Relaxed structures: Im-3m Mo(110) on Pnma NiSi(011)

14 cells of Mo(110) on 3 of NiSi(011), with [1-1-5] along [11-1]; the film is strained by +1.9% and −0.6% in the plane and −0.5% along its normal. The learned potential PET-MAD placed the film on the substrate, for up to three pairs of terminations. DFT then relaxed up to 6 Å on each side of the interface, with the rest of the substrate held and the rest of the film rigid, and the same atoms of each slab alone.

The interface (Mo84Ni60Si60), relaxed in r2SCAN+rVV10:
204
Lattice="5.109 6.486 0 -10.218 6.486 0 0 0 40.32" pbc="T T F"
Si 0.875 1.439 7.382
Si -3.428 4.678 7.373
Si 1.681 4.678 7.373
Si -4.234 7.925 7.382
Si 0.875 7.925 7.382
Si -3.428 11.164 7.373
Ni -5.11 3.39 8.104
Ni -0.001 3.39 8.104
Ni -7.664 6.631 8.105
Ni -2.555 6.631 8.105
Ni 2.554 6.631 8.105
Ni -5.11 9.876 8.104
Ni -5.039 5.998 8.344
Ni 0.07 5.998 8.344
Ni -5.039 12.484 8.344
Ni -2.623 2.756 8.351
Ni -7.732 9.242 8.351
Ni -2.623 9.242 8.351
Si -0.932 1.446 9.027
Si -6.731 4.692 9.024
Si -1.622 4.692 9.024
Si 3.487 4.692 9.024
Si -6.041 7.932 9.027
Si -0.932 7.932 9.027
Si -4.172 2.918 10.089
Si 0.937 2.918 10.089
Si -8.6 6.159 10.088
Si -3.492 6.159 10.088
Si 1.617 6.159 10.088
Si -4.172 9.404 10.089
Ni -2.502 1.607 10.822
Ni -5.161 4.851 10.823
Ni -0.052 4.851 10.823
Ni -7.611 8.094 10.822
Ni -2.502 8.094 10.822
Ni -5.161 11.337 10.823
Ni 0.027 1.036 11.149
Ni -5.082 7.522 11.149
Ni 0.027 7.522 11.149
Ni -2.58 4.28 11.153
Ni 2.529 4.28 11.153
Ni -2.58 10.766 11.153
Si -0.921 2.966 11.934
Si -6.741 6.21 11.932
Si -1.632 6.21 11.932
Si 3.477 6.21 11.932
Si -6.03 9.451 11.934
Si -0.921 9.451 11.934
Si -4.195 4.574 12.875
Si 0.914 4.574 12.875
Si -8.578 7.817 12.875
Si -3.469 7.817 12.875
Si 1.64 7.817 12.875
Si -4.195 11.06 12.875
Ni -0.041 0.033 13.651
Ni -2.513 3.276 13.651
Ni -5.15 6.519 13.651
Ni -0.041 6.519 13.651
Ni -7.622 9.762 13.651
Ni -2.513 9.762 13.651
Ni 0.041 2.69 14.002
Ni -7.704 5.933 14.002
Ni -2.595 5.933 14.002
Ni 2.513 5.933 14.002
Ni -5.068 9.176 14.002
Ni 0.041 9.176 14.002
Si -1.64 1.392 14.778
Si -6.023 4.635 14.778
Si -0.914 4.635 14.778
Si -6.749 7.878 14.778
Si -1.64 7.878 14.778
Si -6.023 11.121 14.778
Si -3.473 3.013 15.731
Si 0.899 6.233 15.742
Si -9.284 6.268 15.734
Si -4.193 6.32 15.708
Si -3.458 9.514 15.746
Si 1.642 3.053 15.761
Ni -2.493 4.962 16.426
Ni -0.045 1.736 16.487
Ni -7.604 4.958 16.51
Ni -0.073 8.188 16.451
Ni 2.549 4.969 16.639
Ni -5.126 8.247 16.569
Ni -5.046 4.404 16.811
Ni 2.52 7.629 16.833
Ni -0.014 4.37 16.87
Ni -2.593 7.616 16.894
Ni -7.696 7.651 16.87
Ni -5.055 10.864 16.894
Si 4.232 6.336 17.576
Si -6.026 6.359 17.637
Si -1.667 3.09 17.726
Si -6.744 9.578 17.739
Si -1.536 9.571 17.705
Si -1.006 6.258 17.798
Si -3.544 5.407 18.279
Si 0.888 7.754 18.396
Si 0.825 1.516 18.602
Si -3.363 11.227 18.601
Si 1.352 4.587 18.735
Si -3.927 8.122 18.74
Ni 2.552 6.45 19.173
Ni -4.884 3.782 19.355
Ni -7.644 6.794 19.393
Ni -4.977 9.983 19.518
Ni -5.008 12.426 19.629
Ni -2.777 2.377 19.678
Ni -0.325 3.364 19.736
Ni -4.981 6.284 19.701
Ni -7.916 9.236 19.757
Ni 0.006 6.102 19.882
Ni -2.436 6.726 19.861
Ni -2.311 9.387 19.866
Si -0.977 1.216 20.225
Si -2.579 4.463 20.241
Si 3.361 4.658 20.199
Si -6.696 5.002 20.216
Si -5.981 8.157 20.206
Si -0.138 8.385 20.383
Mo -8.968 7.819 21.906
Mo -3.817 11.357 21.946
Mo 1.298 4.127 21.987
Mo 1.394 6.891 22.048
Mo -3.898 8.625 21.986
Mo -3.839 3.159 22.144
Mo -1.2 5.065 22.139
Mo -6.436 6.709 22.137
Mo -1.287 2.433 22.231
Mo -3.892 5.873 22.155
Mo 3.9 6.019 22.16
Mo -1.395 7.676 22.221
Mo -6.403 9.623 22.162
Mo -1.285 10.343 22.263
Mo -7.684 8.68 24.233
Mo -5.101 10.558 24.244
Mo 0.021 0.39 24.257
Mo 0.051 3.177 24.288
Mo -5.131 4.966 24.341
Mo 2.565 5 24.277
Mo -7.703 5.882 24.262
Mo 0.033 5.933 24.291
Mo -2.601 6.817 24.324
Mo -5.146 7.758 24.281
Mo 2.563 7.788 24.315
Mo -2.615 9.574 24.3
Mo -2.567 4.079 24.362
Mo 0.021 8.659 24.364
Mo -1.27 2.207 26.506
Mo -3.833 3.131 26.517
Mo 1.285 4.056 26.483
Mo -1.274 4.993 26.512
Mo -3.856 5.921 26.513
Mo 3.837 5.916 26.489
Mo -6.412 6.84 26.493
Mo 1.29 6.83 26.509
Mo -8.938 7.766 26.487
Mo -1.289 7.759 26.512
Mo -3.86 8.695 26.499
Mo -6.396 9.622 26.49
Mo -1.298 10.547 26.51
Mo -3.851 11.475 26.48
Mo -0.007 0.355 28.723
Mo -0.007 3.135 28.723
Mo -2.562 4.061 28.723
Mo -5.116 4.988 28.723
Mo 2.548 4.988 28.723
Mo -7.671 5.914 28.723
Mo -0.007 5.914 28.723
Mo -2.562 6.841 28.723
Mo -5.116 7.767 28.723
Mo 2.547 7.767 28.723
Mo -7.671 8.694 28.723
Mo -0.007 8.694 28.723
Mo -2.562 9.621 28.723
Mo -5.116 10.547 28.723
Mo -1.283 2.209 30.941
Mo -3.837 3.136 30.941
Mo -6.392 4.062 30.941
Mo 1.272 4.062 30.941
Mo -1.283 4.989 30.941
Mo -3.837 5.915 30.941
Mo 3.826 5.915 30.941
Mo -6.392 6.842 30.941
Mo 1.271 6.842 30.941
Mo -8.946 7.769 30.941
Mo -1.283 7.769 30.941
Mo -3.837 8.695 30.941
Mo -6.392 9.622 30.941
Mo -3.837 11.475 30.941
Mo -0.005 0.354 33.038
Mo -0.005 3.134 33.038
Mo -2.56 4.061 33.038
Mo -5.114 4.987 33.038
Mo 2.549 4.987 33.038
Mo -7.669 5.914 33.038
Mo -0.005 5.914 33.038
Mo -2.56 6.84 33.038
Mo -5.114 7.767 33.038
Mo 2.549 7.767 33.038
Mo -7.669 8.693 33.038
Mo -0.005 8.693 33.038
Mo -2.56 9.62 33.038
Mo -5.114 10.546 33.038

The strained slab of Im-3m Mo(110) alone (Mo84), relaxed in r2SCAN+rVV10:
84
Lattice="5.109 6.486 0 -10.218 6.486 0 0 0 24" pbc="T T F"
Mo -1.302 2.21 6.562
Mo -3.857 3.138 6.562
Mo 1.252 4.063 6.562
Mo -1.302 4.99 6.562
Mo -3.857 5.916 6.562
Mo 3.806 5.917 6.562
Mo -6.411 6.843 6.561
Mo 1.253 6.843 6.562
Mo -8.966 7.77 6.562
Mo -1.302 7.769 6.562
Mo -3.857 8.696 6.562
Mo -6.411 9.622 6.562
Mo -1.302 10.55 6.562
Mo -3.856 11.476 6.562
Mo -0.024 0.358 8.667
Mo -0.023 3.138 8.667
Mo -2.578 4.065 8.667
Mo -5.133 4.991 8.667
Mo 2.531 4.991 8.667
Mo -7.687 5.918 8.667
Mo -0.023 5.917 8.667
Mo -2.578 6.844 8.667
Mo -5.132 7.771 8.667
Mo 2.531 7.771 8.667
Mo -7.687 8.697 8.667
Mo -0.024 8.697 8.666
Mo -2.578 9.624 8.667
Mo -5.132 10.551 8.667
Mo -1.301 2.211 10.879
Mo -3.856 3.138 10.879
Mo 1.253 4.064 10.879
Mo -1.301 4.991 10.879
Mo -3.856 5.917 10.879
Mo 3.808 5.917 10.879
Mo -6.41 6.844 10.879
Mo 1.253 6.844 10.879
Mo -8.965 7.77 10.879
Mo -1.301 7.77 10.879
Mo -3.856 8.697 10.879
Mo -6.41 9.623 10.879
Mo -1.301 10.55 10.879
Mo -3.856 11.477 10.879
Mo -0.024 0.358 13.1
Mo -0.024 3.138 13.1
Mo -2.579 4.064 13.1
Mo -5.133 4.991 13.1
Mo 2.53 4.991 13.1
Mo -7.688 5.917 13.1
Mo -0.024 5.917 13.1
Mo -2.579 6.844 13.1
Mo -5.133 7.77 13.1
Mo 2.53 7.77 13.1
Mo -7.688 8.697 13.1
Mo -0.024 8.697 13.1
Mo -2.579 9.624 13.1
Mo -5.133 10.55 13.1
Mo -1.3 2.212 15.318
Mo -3.854 3.139 15.318
Mo 1.254 4.065 15.318
Mo -1.3 4.992 15.318
Mo -3.854 5.918 15.318
Mo 3.809 5.918 15.318
Mo -6.409 6.845 15.318
Mo 1.254 6.845 15.318
Mo -8.963 7.771 15.318
Mo -1.3 7.771 15.318
Mo -3.854 8.698 15.318
Mo -6.409 9.625 15.318
Mo -1.3 10.551 15.318
Mo -3.854 11.478 15.318
Mo -0.022 0.357 17.416
Mo -0.022 3.137 17.416
Mo -2.577 4.064 17.416
Mo -5.131 4.99 17.416
Mo 2.532 4.99 17.416
Mo -7.686 5.917 17.416
Mo -0.022 5.917 17.416
Mo -2.577 6.843 17.416
Mo -5.131 7.77 17.416
Mo 2.532 7.77 17.416
Mo -7.686 8.696 17.416
Mo -0.022 8.696 17.416
Mo -2.577 9.623 17.416
Mo -5.131 10.55 17.416
